Relaxed structures: Sr2IrN2

Films of Sr2IrN2 with (001) faces were cut to different thicknesses. Each has the bulk's composition, and bare surfaces. Indices refer to the conventional cell of the ordered crystal (I4/mmm). The in-plane lattice was held at the bulk's, and all atoms relaxed.

Sr2IrN2 (I4/mmm), relaxed in TM (VASP):
{"group": "I4/mmm", "cell": {"a": 3.875, "c": 12.541}, "sites": [["Ir", "2a", 0, 0, 0], ["N", "4e", 0, 0, 0.1482], ["Sr", "4e", 0, 0, 0.3565]]}

The (001) surface of Sr2IrN2 (I4/mmm), 6.2 Å film, relaxed in r2SCAN (our DFT code):
5
Lattice="3.9039 0 0 0 3.9039 0 0 0 16.6834" pbc="T T F"
Sr 0 0 6.477
N 1.952 1.952 6.493
Ir 1.952 1.952 8.342
Sr 0 0 10.206
N 1.952 1.952 10.19

The (001) surface of Sr2IrN2 (I4/mmm), 6.2 Å film, relaxed in PBEsol (our DFT code):
5
Lattice="3.8589 0 0 0 3.8589 0 0 0 16.6834" pbc="T T F"
Sr 0 0 6.488
N 1.929 1.929 6.496
Ir 1.929 1.929 8.342
Sr 0 0 10.195
N 1.929 1.929 10.188

The (001) surface of Sr2IrN2 (I4/mmm), 6.2 Å film, relaxed in r2SCAN+SOC (our DFT code):
5
Lattice="3.9037 0 0 0 3.9037 0 0 0 16.6834" pbc="T T F"
Sr 0 0 6.478
N 1.952 1.952 6.492
Ir 1.952 1.952 8.342
Sr 0 0 10.205
N 1.952 1.952 10.191

The (001) surface of Sr2IrN2 (I4/mmm), 12.4 Å film, relaxed in r2SCAN (our DFT code):
10
Lattice="3.9039 0 0 0 3.9039 0 0 0 22.8944" pbc="T T F"
Sr 0 0 6.486
N 1.952 1.952 6.47
Ir 1.952 1.952 8.31
Sr 0 0 10.14
N 1.952 1.952 10.162
N 0 0 12.733
Sr 1.952 1.952 12.755
Ir 0 0 14.584
N 0 0 16.425
Sr 1.952 1.952 16.408

The (001) surface of Sr2IrN2 (I4/mmm), 12.4 Å film, relaxed in PBEsol (our DFT code):
10
Lattice="3.8589 0 0 0 3.8589 0 0 0 22.8944" pbc="T T F"
Sr 0 0 6.523
N 1.929 1.929 6.494
Ir 1.929 1.929 8.331
Sr 0 0 10.146
N 1.929 1.929 10.18
N 0 0 12.714
Sr 1.929 1.929 12.749
Ir 0 0 14.563
N 0 0 16.4
Sr 1.929 1.929 16.372

The (001) surface of Sr2IrN2 (I4/mmm), 12.4 Å film, relaxed in r2SCAN+SOC (our DFT code):
10
Lattice="3.9037 0 0 0 3.9037 0 0 0 22.8944" pbc="T T F"
Sr 0 0 6.483
N 1.952 1.952 6.467
Ir 1.952 1.952 8.307
Sr 0 0 10.14
N 1.952 1.952 10.16
N 0 0 12.735
Sr 1.952 1.952 12.754
Ir 0 0 14.587
N 0 0 16.427
Sr 1.952 1.952 16.412

The (001) surface of Sr2IrN2 (I4/mmm), 18.6 Å film, relaxed in r2SCAN (our DFT code):
15
Lattice="3.9039 0 0 0 3.9039 0 0 0 29.1053" pbc="T T F"
N 1.952 1.952 6.444
Sr 0 0 6.459
Ir 1.952 1.952 8.284
Sr 0 0 10.122
N 1.952 1.952 10.134
N 0 0 12.706
Sr 1.952 1.952 12.751
Ir 0 0 14.553
N 0 0 16.399
Sr 1.952 1.952 16.354
Sr 0 0 18.983
N 1.952 1.952 18.971
Ir 1.952 1.952 20.821
Sr 0 0 22.647
N 1.952 1.952 22.661

The (001) surface of Sr2IrN2 (I4/mmm), 18.6 Å film, relaxed in PBEsol (our DFT code):
15
Lattice="3.8589 0 0 0 3.8589 0 0 0 29.1053" pbc="T T F"
Sr 0 0 6.517
N 1.929 1.929 6.491
Ir 1.929 1.929 8.328
Sr 0 0 10.151
N 1.929 1.929 10.175
N 0 0 12.709
Sr 1.929 1.929 12.769
Ir 0 0 14.553
Sr 1.929 1.929 16.336
N 0 0 16.396
N 1.929 1.929 18.93
Sr 0 0 18.954
Ir 1.929 1.929 20.777
Sr 0 0 22.588
N 1.929 1.929 22.615

The (001) surface of Sr2IrN2 (I4/mmm), 18.6 Å film, relaxed in r2SCAN+SOC (our DFT code):
15
Lattice="3.9037 0 0 0 3.9037 0 0 0 29.1053" pbc="T T F"
N 1.952 1.952 6.44
Sr 0 0 6.454
Ir 1.952 1.952 8.28
Sr 0 0 10.12
N 1.952 1.952 10.132
N 0 0 12.706
Sr 1.952 1.952 12.747
Ir 0 0 14.553
N 0 0 16.399
Sr 1.952 1.952 16.358
Sr 0 0 18.985
N 1.952 1.952 18.974
Ir 1.952 1.952 20.825
Sr 0 0 22.651
N 1.952 1.952 22.665
